Relaxed structures from a DFT study of the aqueous oxidation of the Si-Si bond of Si(SiH3)2(OH)-SiH3 (a cluster model of silicon) by ClO⁻; 3 further explicit waters, multistep oxidation

They can include metastable forms and fragments. Learned potentials proposed many of the starting structures.

The reactants' complex (1 Cl, 16 H, 5 O and 4 Si atoms, charge -1, singlet), relaxed in B3LYP-D4 in a continuum of water:
26
pbc="F F F"
O -0.195 0.426 -1.095
Si 0.27 -1.13 -0.735
Si -0.062 -2.449 -2.65
Si 2.541 -1.229 -0.121
Si -1.02 -2.024 1.022
O 0.604 2.201 0.537
Cl 2.049 2.9 -0.022
O 0.901 1.293 3.037
O -2.797 1.461 -0.756
O -1.571 3.717 0.435
H 0.148 1.157 -0.454
H 0.787 -1.985 -3.781
H 0.289 -3.863 -2.347
H -1.484 -2.404 -3.089
H 2.801 -0.517 1.158
H 2.938 -2.654 0.052
H 3.406 -0.63 -1.173
H -0.606 -3.427 1.299
H -0.843 -1.235 2.273
H -2.469 -2.024 0.683
H 0.489 0.416 3.038
H 0.804 1.613 2.098
H -1.958 0.991 -0.948
H -2.489 2.284 -0.316
H -0.705 3.218 0.501
H -1.829 3.893 1.352

The products' complex (1 Cl, 16 H, 5 O and 4 Si atoms, charge -1, singlet), relaxed in B3LYP-D4 in a continuum of water:
26
pbc="F F F"
O -1.313 -0.358 0.784
Si -0.799 0.76 -0.316
Si -1.358 0.101 -2.505
Si -1.736 2.815 0.349
Si 2.083 1.779 0.371
O 0.864 0.856 -0.27
Cl 1.676 -3.478 1.47
O -1.115 -2.933 0.196
O 0.579 -0.835 2.903
O 2.103 -1.664 -1.101
H -1.269 -1.33 0.537
H -0.775 1.052 -3.489
H -0.837 -1.263 -2.794
H -2.835 0.089 -2.678
H -1.103 3.938 -0.391
H -3.192 2.808 0.045
H -1.557 3.041 1.808
H 2.996 0.899 1.132
H 1.494 2.807 1.263
H 2.819 2.434 -0.734
H -1.018 -3.059 -0.761
H -0.235 -3.18 0.575
H -0.112 -0.584 2.259
H 0.972 -1.644 2.51
H 2 -2.224 -0.3
H 1.667 -0.827 -0.863

An intermediate (1 Cl, 16 H, 5 O and 4 Si atoms, charge -1, singlet), relaxed in B3LYP-D4 in a continuum of water:
26
pbc="F F F"
O 0.786 0.594 1.148
Si 0.538 -0.751 0.156
Si -0.829 -2.211 1.392
Si 2.6 -1.848 -0.186
Si -0.373 -0.614 -2.008
O -0.723 1.285 -1.679
Cl -1.424 2.188 -2.98
O -2.703 1.603 0.29
O -1.294 1.366 2.737
O 1.183 2.732 -0.45
H 1.052 1.42 0.665
H -0.983 -3.504 0.674
H -0.241 -2.501 2.729
H -2.186 -1.641 1.613
H 3.269 -1.395 -1.439
H 2.449 -3.327 -0.272
H 3.533 -1.562 0.941
H 0.477 -0.261 -3.183
H -0.014 -2.138 -2.021
H -1.82 -0.809 -2.319
H -1.983 1.48 -0.366
H -2.257 1.552 1.163
H -0.477 1.12 2.239
H -1.092 2.221 3.146
H 0.508 2.283 -1.025
H 2.005 2.718 -0.964
